Relaxed point defects in In2C3N6 (P321)

Each is one defect in a periodic cell, named by the atoms that it adds and removes. Nearby atoms may have rearranged, and its site needn't be the most stable one. Unless it was free, the lattice is the bulk crystal's, which may come from another functional.

C in place of one N atom (C37In24N71, charge -1), loosely relaxed in r2SCAN+rVV10:
132
Lattice="9.0403 5.2194 0 0 10.4388 0 0 0 19.3459" pbc="T T T"
C 1.895 3.226 0.037
C 1.888 7.207 0.034
C 7.921 13.701 -0.001
N 2.13 10.433 1.147
N 5.31 5.212 1.208
N 7.917 7.193 1.214
N 4.881 8.44 1.191
N 8.331 10.418 1.215
N 4.918 12.459 1.197
N 7.909 13.703 1.224
N 1.901 3.219 1.264
N 1.903 7.227 1.26
In 6.019 6.962 2.39
In 9.038 12.176 2.399
In 0.01 3.462 2.471
In 6.023 3.487 2.464
In 3.011 8.737 2.526
In 3.035 12.123 2.454
N 4.185 3.293 3.643
N 6.716 5.233 3.645
N 4.183 7.148 3.629
N 7.181 8.389 3.641
C 3.684 10.444 3.642
N 7.197 12.488 3.639
N 1.141 2.059 3.69
N 0.615 5.217 3.669
N 1.137 8.327 3.701
C 3.953 3.399 4.836
C 6.959 5.353 4.838
C 4.178 6.91 4.826
C 6.95 8.557 4.832
C 7.187 12.195 4.828
C 1.116 1.775 4.877
C 0.899 5.345 4.852
C 0.91 8.531 4.881
C 3.937 10.577 4.888
N 3.677 3.47 6.032
N 1.152 5.524 6.036
N 7.178 5.518 6.032
N 4.205 6.671 6.031
N 6.707 8.678 6.025
N 7.237 11.897 6.014
N 1.146 1.493 6.07
N 0.673 8.686 6.076
N 4.161 10.766 6.103
In 3.016 5.208 7.176
In 9.031 5.228 7.193
In 6.004 10.45 7.16
In 6.019 6.964 7.313
In 3.016 12.172 7.311
In 9.033 12.18 7.325
N 2.358 3.489 8.488
N 4.827 5.522 8.491
N 1.843 6.634 8.489
N 7.854 6.639 8.497
N 5.372 8.715 8.48
N 7.828 10.733 8.476
N 1.789 10.755 8.509
N 4.867 11.896 8.514
N 8.367 13.934 8.495
C 2.094 3.613 9.674
C 4.858 5.227 9.676
C 2.085 6.811 9.675
C 8.102 6.812 9.682
C 5.112 8.83 9.669
C 7.865 10.438 9.663
C 1.831 10.453 9.69
C 5.1 12.049 9.7
C 8.112 14.056 9.685
N 1.854 3.781 10.866
N 4.835 4.933 10.866
N 2.352 6.94 10.863
N 8.379 6.936 10.869
N 4.877 8.991 10.861
N 7.851 10.145 10.853
N 1.819 10.154 10.88
N 5.363 12.158 10.895
N 7.882 14.222 10.876
In 0.001 3.479 12.001
In 3.019 8.697 12.003
In 6.029 13.918 12.014
In 6.036 10.44 12.148
In 3.012 5.216 12.154
In 0.004 10.434 12.165
N 0.657 1.764 13.316
N 4.209 3.769 13.311
N 1.158 4.91 13.317
N 7.184 4.92 13.312
N 3.677 6.978 13.305
N 1.194 8.975 13.319
N 7.229 8.99 13.307
N 4.175 10.133 13.284
N 6.704 12.198 13.319
C 0.944 1.899 14.499
C 4.181 3.47 14.498
C 0.92 5.084 14.506
C 6.943 5.091 14.5
C 3.954 7.103 14.491
C 1.175 8.668 14.504
C 7.207 8.683 14.492
C 3.935 10.309 14.474
C 6.982 12.327 14.503
N 1.202 2.085 15.68
N 4.209 3.17 15.683
N 0.655 5.21 15.694
N 6.675 5.216 15.687
N 4.202 7.277 15.676
N 1.215 8.36 15.687
N 7.242 8.373 15.675
N 3.67 10.437 15.657
N 7.231 12.507 15.688
In 0.013 6.961 16.895
In 6.029 6.963 16.883
In 3.024 12.168 16.893
In 0.018 3.474 16.967
In 3.026 8.709 16.958
In 6.035 13.913 16.958
N 2.256 10.448 18.041
N 5.267 5.229 18.102
N 7.908 7.159 18.107
N 4.927 8.487 18.085
N 8.283 10.446 18.108
N 4.903 12.375 18.091
N 7.932 13.702 18.116
N 1.89 3.238 18.154
N 1.873 7.181 18.152
C 5.29 5.221 19.33
C 7.913 7.177 19.336
C 4.906 8.461 19.317
C 2.195 10.442 19.28
C 8.308 10.433 19.336
C 4.91 12.42 19.323

In in place of one N atom (C36In25N71, charge +2), loosely relaxed in r2SCAN+rVV10:
132
Lattice="9.0403 5.2194 0 0 10.4388 0 0 0 19.3459" pbc="T T T"
C 5.341 5.244 0.017
C 1.874 7.301 0.008
C 4.89 8.479 0.018
C 2.654 10.669 0.373
N 1.822 3.175 1.192
N 5.277 5.23 1.248
N 7.924 7.139 1.228
N 1.806 7.354 1.236
N 4.842 8.495 1.246
N 8.305 10.403 1.197
N 4.954 12.449 1.172
N 7.881 13.71 1.217
In 0.147 10.396 2.179
In 3.07 12.199 2.321
In 6.006 6.977 2.398
In 8.997 12.107 2.424
In 0.001 3.514 2.486
In 5.99 3.481 2.478
In 3.038 8.554 2.563
N 6.972 5.216 3.535
N 3.536 10.428 3.521
N 4.183 3.173 3.641
N 7.193 12.49 3.647
N 1.21 2.079 3.661
N 0.654 5.21 3.661
N 4.249 7.166 3.685
N 1.186 8.246 3.746
N 7.204 8.365 3.651
C 3.848 10.555 4.717
C 3.919 3.318 4.833
C 7.058 5.337 4.773
C 6.93 8.522 4.837
C 7.16 12.165 4.832
C 1.157 1.768 4.853
C 0.899 5.323 4.859
C 4.184 6.89 4.88
C 0.94 8.446 4.935
N 4.126 10.728 5.887
N 1.15 1.426 6.024
N 3.625 3.421 6.012
N 1.122 5.485 6.047
N 7.16 5.489 5.971
N 6.619 8.629 6.014
N 7.185 11.841 6.008
N 4.166 6.626 6.067
N 0.655 8.622 6.104
In 2.97 5.173 7.218
In 5.969 10.394 7.157
In 9.008 15.614 7.22
In 2.971 12.139 7.326
In 5.989 6.927 7.361
In 8.986 12.118 7.379
N 4.822 11.804 8.435
N 2.317 3.45 8.475
N 4.82 5.435 8.455
N 1.81 6.596 8.506
N 7.847 6.608 8.467
N 5.306 8.69 8.492
N 1.794 10.683 8.482
N 7.786 10.654 8.458
N 8.312 13.893 8.486
C 5.079 12.006 9.62
C 2.07 3.593 9.667
C 4.85 5.191 9.655
C 2.065 6.804 9.686
C 8.099 6.801 9.653
C 5.059 8.841 9.683
C 1.83 10.422 9.679
C 7.828 10.398 9.656
C 8.091 14.032 9.682
N 8.379 6.943 10.833
N 5.361 12.157 10.799
N 1.846 3.787 10.853
N 4.831 4.948 10.852
N 2.346 6.957 10.867
N 4.833 9.041 10.871
N 7.821 10.146 10.852
N 1.812 10.163 10.875
N 7.887 14.218 10.873
In 6.016 3.483 11.972
In 2.998 8.709 12.028
In 9.028 8.707 11.99
In 3.006 5.237 12.128
In 6.006 10.45 12.149
In 9.028 5.232 12.152
N 0.64 1.781 13.316
N 4.192 3.775 13.264
N 1.146 4.937 13.276
N 7.166 4.936 13.289
N 3.659 6.989 13.323
N 7.206 9 13.301
N 6.655 12.214 13.289
N 1.192 9.028 13.353
N 4.172 10.138 13.389
C 0.947 1.896 14.492
C 4.2 3.52 14.456
C 0.947 5.118 14.466
C 6.963 5.125 14.478
C 3.957 7.119 14.5
C 7.201 8.721 14.49
C 1.184 8.761 14.544
C 6.974 12.349 14.462
C 3.923 10.326 14.567
N 7.259 12.539 15.639
N 1.217 2.064 15.68
N 4.263 3.259 15.653
N 0.73 5.251 15.667
N 6.741 5.262 15.678
N 4.226 7.299 15.685
N 7.251 8.439 15.684
N 1.226 8.487 15.742
N 3.646 10.464 15.764
In 3.099 1.844 16.812
In 0.051 6.98 16.815
In 6.065 6.991 16.844
In 0.051 3.527 16.882
In 6.09 3.53 16.891
In 3.082 8.71 16.956
N 1.937 3.234 18.092
N 5.406 5.26 18.142
N 1.919 7.247 18.137
N 7.932 7.264 18.123
N 4.944 8.472 18.141
N 8.382 10.487 18.093
N 4.948 12.448 18.066
N 7.96 13.669 18.111
N 2.562 10.474 18.557
C 1.884 3.212 19.312
C 7.92 7.216 19.334
C 8.346 10.446 19.314
C 4.956 12.459 19.29
C 7.909 13.673 19.324

In in place of one N atom (C36In25N71, charge +4), loosely relaxed in r2SCAN+rVV10:
132
Lattice="9.0403 5.2194 0 0 10.4388 0 0 0 19.3459" pbc="T T T"
C 8.163 10.455 0.045
C 7.879 13.651 0.03
C 7.894 7.245 0.065
C 4.965 8.6 0.083
C 4.953 12.303 0.072
C 2.422 10.446 0.221
N 1.843 3.374 1.202
N 5.242 5.218 1.235
N 1.897 7.164 1.206
N 7.915 7.246 1.306
N 5.037 8.76 1.333
N 7.998 10.468 1.294
N 5.027 12.175 1.326
N 7.884 13.7 1.268
N 2.443 10.462 1.479
In 2.941 1.939 2.377
In 6.049 6.906 2.408
In 0.047 7.025 2.403
In 6.05 10.468 2.373
In 0.035 3.498 2.499
In 6.051 3.572 2.493
In 2.954 8.586 2.469
N 7.035 12.208 3.544
N 4.213 3.14 3.643
N 0.638 5.278 3.616
N 4.268 7.365 3.64
N 7.051 8.756 3.572
N 1.201 2.085 3.71
N 6.707 5.256 3.688
N 1.179 8.431 3.685
C 4.45 10.523 4.21
C 3.94 3.299 4.841
C 0.917 5.389 4.814
C 4.208 7.011 4.826
C 6.911 8.712 4.815
C 7.106 12.054 4.788
C 1.227 1.714 4.88
C 6.967 5.376 4.885
C 0.928 8.559 4.886
N 4.445 10.569 5.385
N 1.301 1.324 6.033
N 3.65 3.416 6.015
N 1.16 5.545 5.997
N 4.231 6.663 5.988
N 6.728 8.663 6.006
N 7.184 11.876 5.976
N 7.206 5.545 6.065
N 0.63 8.649 6.06
In 3.001 5.245 7.202
In 6.037 10.394 7.241
In 9.033 15.626 7.263
In 0.013 6.947 7.4
In 6.028 6.913 7.407
In 2.888 1.83 7.462
N 4.793 11.796 8.344
N 2.259 3.579 8.487
N 4.812 5.459 8.472
N 1.877 6.682 8.486
N 7.903 6.677 8.488
N 5.316 8.695 8.456
N 1.803 10.708 8.521
N 7.828 10.71 8.47
N 8.315 13.912 8.483
C 5.06 11.99 9.546
C 2.02 3.671 9.692
C 4.819 5.179 9.669
C 2.1 6.829 9.685
C 8.115 6.828 9.69
C 5.05 8.837 9.653
C 1.824 10.427 9.718
C 7.841 10.418 9.668
C 8.069 14.036 9.681
N 5.353 12.134 10.715
N 4.809 9.024 10.833
N 7.8 10.127 10.85
N 1.808 3.798 10.883
N 4.776 4.897 10.855
N 2.351 6.933 10.875
N 8.356 6.936 10.881
N 1.792 10.146 10.904
N 7.845 14.207 10.868
In 5.981 3.458 11.987
In 9.002 8.69 12.046
In 2.974 8.687 12.051
In 2.985 5.22 12.193
In 8.992 5.205 12.175
In 5.98 10.423 12.151
N 0.61 1.745 13.342
N 4.17 3.743 13.323
N 1.122 4.912 13.33
N 7.13 4.903 13.3
N 1.15 8.985 13.341
N 7.176 8.99 13.335
N 6.611 12.189 13.285
N 3.643 6.977 13.358
N 4.148 10.117 13.371
C 0.894 1.839 14.525
C 4.162 3.449 14.508
C 0.892 5.083 14.516
C 6.934 5.08 14.491
C 3.933 7.105 14.538
C 1.131 8.728 14.532
C 7.155 8.706 14.523
C 6.914 12.308 14.466
C 3.925 10.292 14.558
N 1.141 1.98 15.722
N 4.213 3.15 15.7
N 0.636 5.204 15.713
N 6.72 5.209 15.694
N 4.193 7.287 15.725
N 7.193 8.422 15.719
N 1.161 8.467 15.734
N 7.182 12.476 15.653
N 3.677 10.418 15.761
In 2.997 1.738 16.841
In 6.044 6.936 16.834
In 9.033 12.193 16.8
In 0.002 3.457 16.899
In 6.041 3.493 16.889
In 2.995 8.693 16.938
N 1.894 3.23 18.099
N 5.325 5.227 18.126
N 1.86 7.176 18.099
N 7.866 7.248 18.194
N 8.382 10.447 18.21
N 4.849 12.478 18.233
N 7.872 13.593 18.159
N 4.867 8.381 18.252
N 2.409 10.44 18.358
C 1.868 3.295 19.313
C 5.289 5.222 19.343
C 1.88 7.177 19.315

In in place of one N atom (C36In25N71, charge +3, atomic moments summing to 0.7 μB), loosely relaxed in r2SCAN+rVV10:
132
Lattice="9.0403 5.2194 0 0 10.4388 0 0 0 19.3459" pbc="T T T"
C 5.358 5.233 0.038
C 7.959 7.144 0.012
C 1.88 7.287 0.023
C 4.902 8.483 0.014
C 7.957 13.737 0.008
C 2.492 10.611 0.491
N 1.855 3.195 1.219
N 4.88 8.483 1.245
N 8.302 10.385 1.199
N 4.99 12.405 1.166
N 5.303 5.205 1.273
N 8.009 6.999 1.254
N 1.84 7.313 1.256
N 7.986 13.831 1.254
In 0.007 10.4 2.277
In 3.103 12.189 2.31
In 6.012 6.965 2.401
In 9.02 12.09 2.408
In 0.015 3.502 2.485
In 5.996 13.893 2.484
In 3.079 8.548 2.558
N 1.084 1.795 3.523
N 7.08 5.187 3.519
N 3.576 10.422 3.526
N 4.175 3.151 3.637
N 7.227 8.332 3.647
N 1.074 8.525 3.606
N 7.222 12.469 3.623
N 0.703 5.201 3.651
N 4.237 7.156 3.689
C 3.877 10.556 4.724
C 1.115 1.603 4.76
C 3.906 3.307 4.829
C 7.127 5.329 4.767
C 6.939 8.509 4.832
C 0.872 8.587 4.837
C 7.182 12.148 4.813
C 0.927 5.333 4.856
C 4.185 6.891 4.89
N 1.164 1.38 5.948
N 4.143 10.739 5.895
N 3.607 3.422 6.003
N 1.137 5.51 6.04
N 7.175 5.497 5.959
N 0.627 8.645 6.02
N 6.618 8.631 6.002
N 7.201 11.833 5.99
N 4.18 6.629 6.075
In 2.976 5.174 7.236
In 5.979 10.4 7.172
In 2.993 12.147 7.33
In 9.012 15.617 7.252
In 5.987 6.949 7.379
In 8.995 12.12 7.373
N 4.839 11.822 8.442
N 2.294 3.449 8.462
N 4.834 5.433 8.455
N 1.822 6.624 8.492
N 7.854 6.625 8.454
N 5.312 8.702 8.501
N 1.803 10.697 8.462
N 7.796 10.662 8.457
N 8.335 13.894 8.473
C 8.103 6.812 9.645
C 5.088 12.019 9.63
C 2.057 3.596 9.658
C 4.86 5.197 9.658
C 2.07 6.823 9.676
C 5.061 8.854 9.692
C 1.833 10.431 9.662
C 7.83 10.406 9.656
C 8.099 14.038 9.67
N 1.84 3.795 10.843
N 8.379 6.949 10.825
N 5.364 12.166 10.811
N 4.838 4.961 10.856
N 2.346 6.969 10.859
N 4.831 9.054 10.878
N 1.809 10.165 10.854
N 7.814 10.153 10.852
N 7.883 14.23 10.856
In 6.016 3.488 11.977
In 2.995 8.719 12.032
In 9.024 8.719 11.986
In 3.002 5.245 12.122
In 9.029 5.237 12.149
In 6.001 10.458 12.161
N 0.637 1.787 13.307
N 4.185 3.781 13.266
N 1.144 4.943 13.273
N 7.17 4.933 13.296
N 3.647 6.996 13.328
N 7.206 9.006 13.308
N 6.653 12.223 13.301
N 1.191 9.04 13.354
N 4.167 10.139 13.422
C 0.937 1.902 14.484
C 4.19 3.537 14.459
C 0.948 5.121 14.463
C 6.965 5.128 14.483
C 3.938 7.121 14.506
C 7.197 8.725 14.497
C 1.174 8.77 14.545
C 6.966 12.356 14.474
C 3.909 10.33 14.595
N 1.201 2.067 15.675
N 4.246 3.285 15.66
N 0.735 5.251 15.666
N 6.741 5.269 15.684
N 4.199 7.297 15.694
N 7.244 8.441 15.691
N 1.207 8.497 15.744
N 7.247 12.545 15.655
N 3.622 10.471 15.793
In 3.08 1.871 16.79
In 0.045 6.978 16.802
In 6.043 7.001 16.83
In 0.043 3.529 16.876
In 6.075 3.537 16.884
In 3.062 8.708 16.955
N 1.907 3.195 18.115
N 4.928 8.491 18.139
N 8.395 10.491 18.095
N 4.917 12.442 18.06
N 5.419 5.264 18.165
N 1.898 7.263 18.152
N 7.903 7.294 18.163
N 7.93 13.644 18.151
N 2.501 10.437 18.667
C 1.886 3.203 19.335
C 8.351 10.438 19.314
C 4.956 12.432 19.281
